Relaxed crystal structures

Ca2CdTe3 (Cc), relaxed in r2SCAN+rVV10:
{"group": "Cc", "cell": {"a": 8.367, "b": 14.729, "c": 8.294, "beta": 107.93}, "sites": [["Ca", "4a", 0, 0.0838, 0], ["Ca", "4a", 0.0025, 0.2565, 0.5029], ["Cd", "4a", 0.0038, 0.4212, 0.006], ["Te", "4a", 0.3842, 0.0731, 0.1449], ["Te", "4a", 0.3827, 0.2398, 0.6184], ["Te", "4a", 0.3602, 0.414, 0.115]]}
